Relaxed structures from a DFT study of an adlayer of tmeda on Co/Si-terminated CoSi(100)

They can include metastable forms and reference structures, such as a clean host or a free molecule. Learned potentials proposed many of the starting structures, and made any amorphous part.

A slab (C18Co48H48N6Si48), relaxed in rev-vdW-DF2 with the first 48 atoms held:
168
Lattice="12.4992 0 0 -3.1248 9.3744 0 0 0 27.5" pbc="T T F"
Co 0 2.219 6
Co 6.25 2.219 6
Co 3.125 5.344 6
Co 9.374 5.344 6
Co 0 8.469 6
Co 6.25 8.469 6
Si 0.983 0 6.055
Si 7.232 0 6.055
Si 4.107 3.125 6.055
Si 10.357 3.125 6.055
Si 0.983 6.25 6.055
Si 7.232 6.25 6.055
Si 4.687 0.58 6.874
Si 10.937 0.58 6.874
Co 2.468 1.562 6.929
Co 8.718 1.562 6.929
Si 1.562 3.704 6.874
Si 7.812 3.704 6.874
Co -0.657 4.687 6.929
Co 5.593 4.687 6.929
Si -1.562 6.829 6.874
Si 4.687 6.829 6.874
Co 2.468 7.812 6.929
Co 8.718 7.812 6.929
Co 4.687 2.468 8.21
Co 10.937 2.468 8.21
Co 1.562 5.593 8.21
Co 7.812 5.593 8.21
Co -1.562 8.718 8.21
Co 4.687 8.718 8.21
Si 0.58 1.562 8.264
Si 6.829 1.562 8.264
Si 3.704 4.687 8.264
Si 9.954 4.687 8.264
Si 0.58 7.812 8.264
Si 6.829 7.812 8.264
Co 5.344 0 9.138
Co 11.594 0 9.138
Si 3.125 0.983 9.084
Si 9.374 0.983 9.084
Co 2.219 3.125 9.138
Co 8.469 3.125 9.138
Si 0 4.107 9.084
Si 6.25 4.107 9.084
Co -0.906 6.25 9.138
Co 5.344 6.25 9.138
Si 3.125 7.232 9.084
Si 9.374 7.232 9.084
Co 0.019 2.205 10.434
Co 6.268 2.215 10.427
Co 3.133 5.329 10.425
Co 9.391 5.339 10.43
Co 0.018 8.477 10.427
Co 6.263 8.483 10.433
Si 0.99 0.01 10.494
Si 7.236 0.012 10.498
Si 4.106 3.115 10.482
Si 10.365 3.109 10.485
Si 0.987 6.245 10.48
Si 7.235 6.255 10.47
Si 4.704 0.57 11.299
Si 10.969 0.559 11.342
Si 1.58 3.676 11.34
Si 7.83 3.698 11.319
Co -0.64 4.645 11.294
Co 5.599 4.666 11.275
Si -1.532 6.819 11.279
Si 4.679 6.828 11.286
Co 2.482 7.788 11.303
Co 8.727 7.807 11.318
Co 2.471 1.564 11.358
Co 8.723 1.582 11.355
Co 4.733 2.484 12.603
Co 10.987 2.456 12.619
Co 1.59 5.6 12.589
Co 7.83 5.609 12.584
Co -1.517 8.722 12.608
Co 4.726 8.745 12.62
Si 3.694 4.644 12.796
Si 9.963 4.623 12.803
Si 6.834 7.779 12.787
Si 0.601 1.484 12.895
Si 6.862 1.551 12.863
Si 0.612 7.781 12.858
Si 0.07 4.04 13.42
Si 6.289 4.074 13.378
Co -0.911 6.166 13.383
Co 5.306 6.195 13.384
Si 9.488 7.107 13.372
Co 2.216 9.325 13.41
Si 3.231 0.916 13.454
Si 9.441 0.952 13.457
Si 3.208 7.193 13.456
Co 2.206 3.041 13.628
Co 8.436 3.084 13.617
Co 8.455 9.188 13.591
H 7.861 5.53 15.478
H 1.872 5.825 15.537
H 7.16 7.309 15.616
H 4.602 3.504 15.722
H 10.038 4.883 15.708
H 3.765 5.067 15.709
H 0.152 5.571 15.745
H -0.126 1.532 15.785
H 10.525 3.203 15.827
N 8.422 3.541 15.783
H -1.951 8.661 15.77
H 6.375 8.867 15.786
N 8.457 8.96 15.767
H 7.127 1.88 15.857
N 2.522 3.334 15.893
H 10.63 1.415 16.047
H 6.517 4.495 15.968
H 3.573 1.505 16.086
C 7.581 4.703 16.14
H 9.6 7.193 16.071
C 9.794 3.927 16.195
C 3.772 4.069 16.167
C 7.205 8.256 16.17
C 11.589 0.956 16.292
H 1.813 1.377 16.324
C 1.136 5.468 16.274
H 4.65 7.687 16.283
H 1.957 7.961 16.318
C 9.661 8.27 16.284
H 0.497 3.39 16.434
H 8.735 1.578 16.495
C 2.691 2.001 16.515
C 7.921 2.315 16.488
H 0.183 7.968 16.45
C 1.395 3.997 16.619
C 1.123 7.741 17.003
H 7.729 4.983 17.197
H 9.857 4.051 17.291
H 3.929 4.171 17.262
H 11.757 0.983 17.389
N 1.179 6.349 17.44
C 4.626 7.61 17.381
H -2.73 8.418 17.375
H 2.833 2.106 17.612
H 1.627 3.932 17.703
H 3.809 6.925 17.652
C 7.022 7.979 17.662
H 6.414 3.122 17.807
H 4.38 8.616 17.799
C 7.308 2.484 17.883
H -0.913 6.237 17.877
N 5.886 7.089 17.902
H 1.189 8.409 17.876
H 7.915 7.478 18.073
H 6.936 1.471 18.18
H 6.899 8.935 18.224
H 9.889 1.966 18.405
C 0.08 6.075 18.359
H 0.117 5.036 18.716
N 8.161 3.054 18.925
H 0.152 6.74 19.232
C 9.267 2.182 19.283
C 5.767 6.811 19.324
H 4.962 6.08 19.494
H 8.919 1.212 19.708
H 6.711 6.394 19.705
H 6.547 4.043 19.836
H 5.53 7.725 19.92
H 9.9 2.678 20.034
C 7.368 3.366 20.106
H 6.927 2.453 20.571
H 7.998 3.861 20.859

A slab (C18Co48H48N6Si48), relaxed in rev-vdW-DF2 with the first 48 atoms held:
168
Lattice="12.4992 0 0 -3.1248 9.3744 0 0 0 27.5" pbc="T T F"
Co 0 2.219 6
Co 6.25 2.219 6
Co 3.125 5.344 6
Co 9.374 5.344 6
Co 0 8.469 6
Co 6.25 8.469 6
Si 0.983 0 6.055
Si 7.232 0 6.055
Si 4.107 3.125 6.055
Si 10.357 3.125 6.055
Si 0.983 6.25 6.055
Si 7.232 6.25 6.055
Si 4.687 0.58 6.874
Si 10.937 0.58 6.874
Co 2.468 1.562 6.929
Co 8.718 1.562 6.929
Si 1.562 3.704 6.874
Si 7.812 3.704 6.874
Co -0.657 4.687 6.929
Co 5.593 4.687 6.929
Si -1.562 6.829 6.874
Si 4.687 6.829 6.874
Co 2.468 7.812 6.929
Co 8.718 7.812 6.929
Co 4.687 2.468 8.21
Co 10.937 2.468 8.21
Co 1.562 5.593 8.21
Co 7.812 5.593 8.21
Co -1.562 8.718 8.21
Co 4.687 8.718 8.21
Si 0.58 1.562 8.264
Si 6.829 1.562 8.264
Si 3.704 4.687 8.264
Si 9.954 4.687 8.264
Si 0.58 7.812 8.264
Si 6.829 7.812 8.264
Co 5.344 0 9.138
Co 11.594 0 9.138
Si 3.125 0.983 9.084
Si 9.374 0.983 9.084
Co 2.219 3.125 9.138
Co 8.469 3.125 9.138
Si 0 4.107 9.084
Si 6.25 4.107 9.084
Co -0.906 6.25 9.138
Co 5.344 6.25 9.138
Si 3.125 7.232 9.084
Si 9.374 7.232 9.084
Co 0.019 2.205 10.434
Co 6.268 2.215 10.427
Co 3.133 5.329 10.425
Co 9.391 5.339 10.43
Co 0.018 8.476 10.427
Co 6.263 8.483 10.433
Si 0.99 0.01 10.495
Si 7.236 0.012 10.498
Si 4.106 3.115 10.482
Si 10.365 3.109 10.485
Si 0.987 6.245 10.481
Si 7.235 6.255 10.471
Si 4.704 0.57 11.299
Si 10.969 0.558 11.343
Si 1.58 3.675 11.34
Si 7.83 3.698 11.319
Co -0.64 4.644 11.295
Co 5.599 4.665 11.275
Si -1.532 6.819 11.279
Si 4.678 6.827 11.286
Co 2.482 7.788 11.303
Co 8.727 7.807 11.319
Co 2.471 1.563 11.358
Co 8.723 1.582 11.356
Co 4.733 2.484 12.603
Co 10.987 2.456 12.62
Co 1.59 5.599 12.59
Co 7.83 5.61 12.584
Co -1.517 8.721 12.609
Co 4.726 8.745 12.62
Si 3.694 4.644 12.796
Si 9.963 4.623 12.803
Si 6.833 7.779 12.787
Si 0.6 1.483 12.895
Si 6.862 1.551 12.866
Si 0.612 7.78 12.858
Si 0.071 4.04 13.422
Si 6.289 4.074 13.379
Co -0.911 6.166 13.384
Co 5.306 6.194 13.384
Si 9.488 7.108 13.374
Co 2.216 9.325 13.41
Si 3.231 0.915 13.453
Si 9.44 0.953 13.457
Si 3.207 7.193 13.457
Co 2.207 3.039 13.629
Co 8.436 3.085 13.619
Co 8.454 9.188 13.593
H 7.856 5.536 15.47
H 1.91 5.825 15.561
H 7.148 7.314 15.626
H 4.614 3.468 15.716
H 10.04 4.896 15.7
H 3.793 5.04 15.705
H 0.187 5.561 15.729
H -0.128 1.533 15.786
H 10.53 3.218 15.835
N 8.426 3.551 15.788
H -1.963 8.655 15.777
H 6.363 8.875 15.779
N 8.447 8.964 15.77
H 7.133 1.89 15.879
N 2.532 3.321 15.896
H 10.627 1.425 16.042
H 6.518 4.5 15.972
H 3.568 1.483 16.083
C 7.582 4.713 16.139
H 9.58 7.193 16.08
C 9.798 3.943 16.195
C 3.791 4.043 16.164
C 7.192 8.266 16.173
C 11.583 0.962 16.292
H 1.808 1.369 16.326
C 1.159 5.463 16.279
H 4.645 7.664 16.264
H 1.939 7.968 16.336
C 9.646 8.269 16.29
H 0.164 7.947 16.444
H 8.745 1.593 16.51
C 2.692 1.985 16.515
C 7.93 2.33 16.503
H 0.514 3.388 16.463
C 1.417 3.993 16.631
C 1.1 7.734 17.01
H 7.732 5.003 17.193
H 3.953 4.143 17.258
H 9.861 4.077 17.29
H 11.746 0.99 17.389
N 1.171 6.343 17.447
C 4.611 7.607 17.362
H -2.745 8.42 17.381
H 2.837 2.087 17.612
H 3.796 6.921 17.639
H 1.664 3.936 17.712
C 6.999 8.002 17.666
H 6.43 3.14 17.828
H 4.352 8.618 17.759
C 7.327 2.506 17.902
H -0.926 6.198 17.852
N 5.869 7.105 17.906
H 1.143 8.403 17.884
H 7.893 7.513 18.089
H 6.961 1.494 18.209
H 6.863 8.963 18.216
C 0.063 6.052 18.349
H 9.912 1.995 18.417
H 0.111 5.013 18.706
N 8.185 3.087 18.933
H 0.112 6.717 19.224
C 9.294 2.22 19.295
C 5.735 6.848 19.331
H 4.935 6.112 19.502
H 8.95 1.255 19.733
H 6.678 6.447 19.73
H 6.578 4.09 19.84
H 5.482 7.769 19.909
H 9.93 2.725 20.038
C 7.399 3.414 20.114
H 6.957 2.508 20.592
H 8.033 3.917 20.859

A slab (C18Co48H48N6Si48), relaxed in rev-vdW-DF2 with the first 48 atoms held:
168
Lattice="12.4992 0 0 -3.1248 9.3744 0 0 0 27.5" pbc="T T F"
Co 0 2.219 6
Co 6.25 2.219 6
Co 3.125 5.344 6
Co 9.374 5.344 6
Co 0 8.469 6
Co 6.25 8.469 6
Si 0.983 0 6.055
Si 7.232 0 6.055
Si 4.107 3.125 6.055
Si 10.357 3.125 6.055
Si 0.983 6.25 6.055
Si 7.232 6.25 6.055
Si 4.687 0.58 6.874
Si 10.937 0.58 6.874
Co 2.468 1.562 6.929
Co 8.718 1.562 6.929
Si 1.562 3.704 6.874
Si 7.812 3.704 6.874
Co -0.657 4.687 6.929
Co 5.593 4.687 6.929
Si -1.562 6.829 6.874
Si 4.687 6.829 6.874
Co 2.468 7.812 6.929
Co 8.718 7.812 6.929
Co 4.687 2.468 8.21
Co 10.937 2.468 8.21
Co 1.562 5.593 8.21
Co 7.812 5.593 8.21
Co -1.562 8.718 8.21
Co 4.687 8.718 8.21
Si 0.58 1.562 8.264
Si 6.829 1.562 8.264
Si 3.704 4.687 8.264
Si 9.954 4.687 8.264
Si 0.58 7.812 8.264
Si 6.829 7.812 8.264
Co 5.344 0 9.138
Co 11.594 0 9.138
Si 3.125 0.983 9.084
Si 9.374 0.983 9.084
Co 2.219 3.125 9.138
Co 8.469 3.125 9.138
Si 0 4.107 9.084
Si 6.25 4.107 9.084
Co -0.906 6.25 9.138
Co 5.344 6.25 9.138
Si 3.125 7.232 9.084
Si 9.374 7.232 9.084
Co 0.019 2.205 10.434
Co 6.268 2.215 10.427
Co 3.133 5.329 10.425
Co 9.391 5.34 10.43
Co 0.018 8.477 10.427
Co 6.263 8.484 10.433
Si 0.99 0.01 10.495
Si 7.236 0.013 10.498
Si 4.106 3.115 10.482
Si 10.365 3.109 10.485
Si 0.987 6.246 10.48
Si 7.234 6.255 10.471
Si 4.704 0.57 11.299
Si 10.968 0.559 11.343
Si 1.58 3.676 11.34
Si 7.83 3.699 11.319
Co -0.64 4.645 11.294
Co 5.599 4.666 11.275
Si -1.533 6.819 11.279
Si 4.679 6.828 11.286
Co 2.483 7.788 11.303
Co 8.727 7.808 11.319
Co 2.471 1.564 11.358
Co 8.722 1.583 11.356
Co 4.733 2.484 12.603
Co 10.987 2.457 12.619
Co 1.59 5.6 12.589
Co 7.829 5.611 12.584
Co -1.517 8.722 12.609
Co 4.726 8.746 12.621
Si 3.695 4.644 12.796
Si 9.963 4.625 12.801
Si 6.834 7.779 12.789
Si 0.601 1.484 12.894
Si 6.863 1.552 12.867
Si 0.612 7.781 12.858
Si 0.071 4.041 13.421
Si 6.289 4.074 13.379
Co -0.911 6.167 13.383
Co 5.306 6.195 13.384
Si 9.488 7.109 13.374
Co 2.216 9.325 13.41
Si 3.231 0.916 13.454
Si 9.44 0.954 13.458
Si 3.208 7.193 13.456
Co 2.207 3.041 13.628
Co 8.437 3.087 13.62
Co 8.454 9.189 13.592
H 7.861 5.548 15.458
H 1.891 5.828 15.55
H 7.152 7.322 15.642
H 4.61 3.493 15.719
H 10.046 4.908 15.691
H 3.779 5.059 15.706
H 0.17 5.566 15.737
H -0.119 1.542 15.776
H 10.536 3.23 15.835
N 8.431 3.565 15.788
H -1.959 8.664 15.772
H 6.368 8.885 15.78
N 8.451 8.974 15.769
H 7.139 1.903 15.889
N 2.53 3.332 15.897
H 10.635 1.438 16.033
H 6.524 4.514 15.972
H 3.575 1.499 16.086
C 7.588 4.729 16.134
H 9.584 7.203 16.083
C 9.804 3.958 16.192
C 3.784 4.062 16.166
C 7.196 8.28 16.179
C 11.591 0.974 16.285
H 1.815 1.377 16.33
C 1.148 5.468 16.278
H 4.654 7.671 16.276
H 1.945 7.969 16.325
C 9.651 8.28 16.289
H 0.171 7.959 16.442
H 8.752 1.611 16.518
C 2.696 1.997 16.518
C 7.937 2.347 16.509
H 0.509 3.391 16.457
C 1.409 3.998 16.629
C 1.108 7.742 17.004
H 7.741 5.025 17.186
H 9.868 4.098 17.285
H 3.944 4.165 17.26
H 11.755 1.007 17.381
N 1.173 6.351 17.443
C 4.618 7.631 17.376
H -2.738 8.434 17.38
H 2.842 2.102 17.615
H 1.652 3.941 17.711
H 3.804 6.947 17.661
C 7.005 8.034 17.676
H 6.44 3.166 17.832
H 4.357 8.648 17.756
C 7.337 2.533 17.908
H -0.922 6.221 17.864
N 5.876 7.139 17.93
H 1.16 8.412 17.876
H 7.9 7.551 18.104
H 6.973 1.523 18.225
H 6.869 9.002 18.213
H 9.918 2.015 18.426
C 0.069 6.068 18.354
H 0.113 5.03 18.712
N 8.199 3.124 18.931
H 0.129 6.734 19.227
C 9.303 2.256 19.303
C 5.74 6.911 19.36
H 4.941 6.179 19.545
H 8.955 1.298 19.755
H 6.601 4.153 19.823
H 6.683 6.518 19.768
H 5.486 7.843 19.919
H 9.945 2.767 20.037
C 7.416 3.474 20.107
H 6.968 2.579 20.598
H 8.056 3.981 20.844

A slab (C18Co48H48N6Si48), relaxed in rev-vdW-DF2 with the first 48 atoms held:
168
Lattice="12.4992 0 0 -3.1248 9.3744 0 0 0 27.5" pbc="T T F"
Co 0 2.219 6
Co 6.25 2.219 6
Co 3.125 5.344 6
Co 9.374 5.344 6
Co 0 8.469 6
Co 6.25 8.469 6
Si 0.983 0 6.055
Si 7.232 0 6.055
Si 4.107 3.125 6.055
Si 10.357 3.125 6.055
Si 0.983 6.25 6.055
Si 7.232 6.25 6.055
Si 4.687 0.58 6.874
Si 10.937 0.58 6.874
Co 2.468 1.562 6.929
Co 8.718 1.562 6.929
Si 1.562 3.704 6.874
Si 7.812 3.704 6.874
Co -0.657 4.687 6.929
Co 5.593 4.687 6.929
Si -1.562 6.829 6.874
Si 4.687 6.829 6.874
Co 2.468 7.812 6.929
Co 8.718 7.812 6.929
Co 4.687 2.468 8.21
Co 10.937 2.468 8.21
Co 1.562 5.593 8.21
Co 7.812 5.593 8.21
Co -1.562 8.718 8.21
Co 4.687 8.718 8.21
Si 0.58 1.562 8.264
Si 6.829 1.562 8.264
Si 3.704 4.687 8.264
Si 9.954 4.687 8.264
Si 0.58 7.812 8.264
Si 6.829 7.812 8.264
Co 5.344 0 9.138
Co 11.594 0 9.138
Si 3.125 0.983 9.084
Si 9.374 0.983 9.084
Co 2.219 3.125 9.138
Co 8.469 3.125 9.138
Si 0 4.107 9.084
Si 6.25 4.107 9.084
Co -0.906 6.25 9.138
Co 5.344 6.25 9.138
Si 3.125 7.232 9.084
Si 9.374 7.232 9.084
Co 0.021 2.206 10.432
Co 6.269 2.214 10.425
Co 3.131 5.333 10.425
Co 9.39 5.338 10.429
Co 0.019 8.48 10.425
Co 6.263 8.482 10.432
Si 0.992 0.01 10.495
Si 7.235 0.01 10.498
Si 4.105 3.115 10.479
Si 10.366 3.109 10.484
Si 0.984 6.249 10.481
Si 7.235 6.254 10.472
Si 4.699 0.566 11.309
Si 10.972 0.555 11.339
Si 1.577 3.679 11.343
Si 7.831 3.694 11.318
Co -0.64 4.642 11.298
Co 5.597 4.667 11.271
Si -1.534 6.815 11.279
Si 4.679 6.828 11.288
Co 2.48 7.792 11.306
Co 8.727 7.803 11.32
Co 2.473 1.566 11.368
Co 8.724 1.578 11.354
Co 4.734 2.481 12.59
Co 10.99 2.455 12.614
Co 1.583 5.608 12.588
Co 7.83 5.601 12.585
Co -1.512 8.717 12.602
Co 4.729 8.742 12.621
Si 9.962 4.616 12.805
Si 3.699 4.655 12.792
Si 6.84 7.772 12.803
Si 0.61 1.493 12.881
Si 6.857 1.546 12.854
Si 0.61 7.787 12.877
Si 9.449 0.94 13.449
Si 0.068 4.052 13.445
Si 6.285 4.07 13.371
Co -0.914 6.168 13.383
Co 5.305 6.193 13.391
Si 9.489 7.104 13.382
Co 2.213 9.325 13.427
Si 3.227 0.93 13.493
Si 3.206 7.202 13.461
Co 2.229 3.063 13.62
Co 8.435 3.061 13.621
Co 8.471 9.187 13.576
H 1.432 5.29 15.439
H 7.782 5.433 15.414
H -0.427 1.714 15.59
H 4.629 3.825 15.582
H 9.993 4.865 15.696
H 3.146 5.552 15.708
H 6.526 8.482 15.686
H -1.841 9.047 15.679
N 8.541 9.037 15.729
H 10.531 3.2 15.816
N 2.557 3.546 15.801
N 8.414 3.481 15.78
H 7.112 1.83 15.912
H 7.664 7.153 15.925
H 10.417 1.294 16.016
H 4.147 2.169 16.025
H 6.494 4.375 15.992
H 9.934 7.473 16.03
C 7.553 4.63 16.123
C 2.275 4.99 16.077
C 11.462 1.038 16.191
H 1.762 1.656 16.242
C 3.941 3.234 16.2
C 9.781 3.902 16.184
H -0.19 6.28 16.185
C 7.434 8.179 16.229
C -2.652 8.549 16.227
H 5.342 6.729 16.41
H 8.73 1.521 16.513
C 7.927 2.268 16.514
H 0.634 3.045 16.47
C 1.659 2.689 16.591
H 7.723 4.963 17.16
H 11.709 1.16 17.265
H 4.104 3.465 17.273
H 9.845 4.028 17.277
C -0.245 6.307 17.286
H -2.539 8.739 17.311
C 1.974 5.382 17.526
C 5.17 6.912 17.482
H -1.297 6.17 17.575
H 0.084 7.321 17.62
H 4.503 7.805 17.569
H 1.908 2.729 17.67
H 2.303 6.438 17.672
C 7.188 8.229 17.74
C 7.362 2.467 17.927
H 6.444 3.07 17.861
N 0.557 5.247 17.882
H 4.634 6.045 17.892
H 6.653 9.171 18
H 2.565 4.777 18.234
N 6.423 7.074 18.206
H 7.038 1.456 18.28
H 8.141 8.236 18.296
H 9.948 1.981 18.477
N 8.23 3.118 18.907
C 9.334 2.279 19.336
C 0.378 5.223 19.324
H -0.689 5.09 19.561
C 6.177 7.185 19.635
H 6.676 4.274 19.705
H 0.936 4.379 19.758
H 0.725 6.16 19.82
H 8.989 1.354 19.854
H 5.577 8.089 19.895
H 9.977 2.841 20.031
C 7.46 3.584 20.048
H 5.625 6.303 19.99
H 7.133 7.241 20.178
H 6.976 2.75 20.608
H 8.117 4.126 20.745
